Relaxed surfaces of Ba2CdBiO6 (R-3)

Miller indices refer to the conventional cell with roughly a = 6.0 Å, c = 14.7 Å. A slab's termination, or an adsorbate's site, needn't be the most stable one. Unless it was free, the lattice is the bulk crystal's, which may come from another functional.

A (10-11) slab (12 Ba, 6 Bi, 6 Cd and 36 O atoms), relaxed in r2SCAN with the first 22 atoms held:
60
Lattice="6.0494 0 0 0 10.361 0 0 0 30.597" pbc="T T F"
Bi 0 3.414 12.832
Bi 3.025 8.595 12.832
O 4.46 4.317 13.84
O 1.435 9.498 13.84
O 5.812 1.722 14.031
O 2.788 6.902 14.031
Ba 3.025 1.683 14.067
Ba 0 6.863 14.067
O 1.353 4.179 14.226
O 4.378 9.359 14.226
Cd 3.025 5.122 15.299
Cd 0 10.302 15.299
O 1.672 0.884 16.371
O 4.697 6.065 16.371
Ba 0 3.38 16.53
Ba 3.025 8.56 16.53
O 3.262 3.341 16.566
O 0.237 8.522 16.566
O 4.615 0.746 16.757
O 1.59 5.926 16.757
Bi 3.025 1.648 17.765
Bi 0 6.829 17.765
Bi 0.073 10.156 7.866
O 2.87 3.506 8.712
O 5.837 8.323 8.786
O 4.694 0.774 8.947
O 2.747 4.872 8.904
O 1.516 0.464 9.146
O 3.971 5.49 9.141
Ba 5.995 3.25 9.363
Ba 3.174 8.661 9.402
Cd 3.038 1.645 10.295
Cd 0.01 6.897 10.396
O 4.612 2.718 11.419
O 0.293 5.02 11.38
O 1.721 7.825 11.351
O 1.45 2.452 11.65
O 3.328 10.241 11.587
O 4.54 7.634 11.738
Ba 0.018 10.347 11.728
Ba 3.019 5.15 11.806
Ba 0.006 10.274 18.791
O 1.575 2.611 18.947
Ba 3.007 5.077 18.869
O 4.534 7.79 18.859
O 5.746 5.183 19.01
O 2.732 0.043 19.217
O 4.462 2.345 19.178
O 1.304 7.599 19.246
Cd 3.015 8.526 20.201
Cd 6.036 3.418 20.302
Ba 3.079 1.813 21.234
Ba 5.901 6.763 21.195
O 1.509 4.599 21.451
O 5.103 9.934 21.456
O 4.38 4.288 21.65
O 0.278 0.191 21.693
O 3.237 7.101 21.811
O 0.155 1.557 21.885
Bi 2.952 5.268 22.731

A (01-12) slab (12 Ba, 6 Bi, 6 Cd and 36 O atoms), relaxed in r2SCAN with the first 28 atoms held:
60
Lattice="8.5195 0 0 0.0715 8.5192 0 0 0 28.5823" pbc="T T F"
O 6.517 0.098 12.163
O 4.183 2.115 12.159
O 2.293 4.358 12.163
O 8.479 6.375 12.159
Cd 0.107 4.187 12.328
Bi 4.367 4.187 12.328
Bi 0.143 8.447 12.328
Cd 4.403 8.447 12.328
O 0.255 2 12.497
O 6.441 4.017 12.493
O 4.551 6.26 12.497
O 2.217 8.277 12.493
O 4.214 4.005 14.402
O 8.51 8.265 14.402
O 4.52 0.074 14.514
Ba 2.24 2.037 14.455
Ba 6.494 2.043 14.461
O 0.296 4.334 14.514
Ba 2.27 6.302 14.461
Ba 6.536 6.296 14.455
O 2.293 0.062 16.423
O 8.479 2.079 16.419
O 6.588 4.322 16.423
O 4.255 6.338 16.419
Bi 0.143 4.151 16.588
Cd 4.403 4.151 16.588
Cd 0.179 8.411 16.588
Bi 4.439 8.411 16.588
O 0.201 2.135 8.034
O 6.532 4.374 8.025
Bi 4.434 8.505 7.961
Cd 4.381 4.03 8.063
Bi 0.116 4.242 8.078
Cd 8.476 8.502 8.069
O 2.235 4.343 8.2
O 0.256 6.358 8.197
O 4.246 1.946 8.467
O 6.395 8.38 8.465
O 3.987 8.026 9.909
O 8.506 4.101 10.112
O 0.323 0.102 10.247
Ba 2.167 2.139 10.242
Ba 6.499 2.125 10.191
O 4.528 4.426 10.243
Ba 6.51 6.309 10.243
Ba 2.13 6.263 10.289
O 0.326 6.232 16.732
O 6.514 8.286 16.754
O 4.519 1.985 16.889
O 2.231 4.007 16.918
Ba 2.168 1.84 18.531
Ba 6.599 1.97 18.528
Ba 2.313 6.358 18.468
Ba 6.734 6.364 18.503
O 8.434 4.039 18.669
O 4.271 8.203 18.661
O 0.255 8.43 18.764
O 4.705 4.574 19.012
O 3.901 3.954 19.955
O 4.283 2.684 20.203
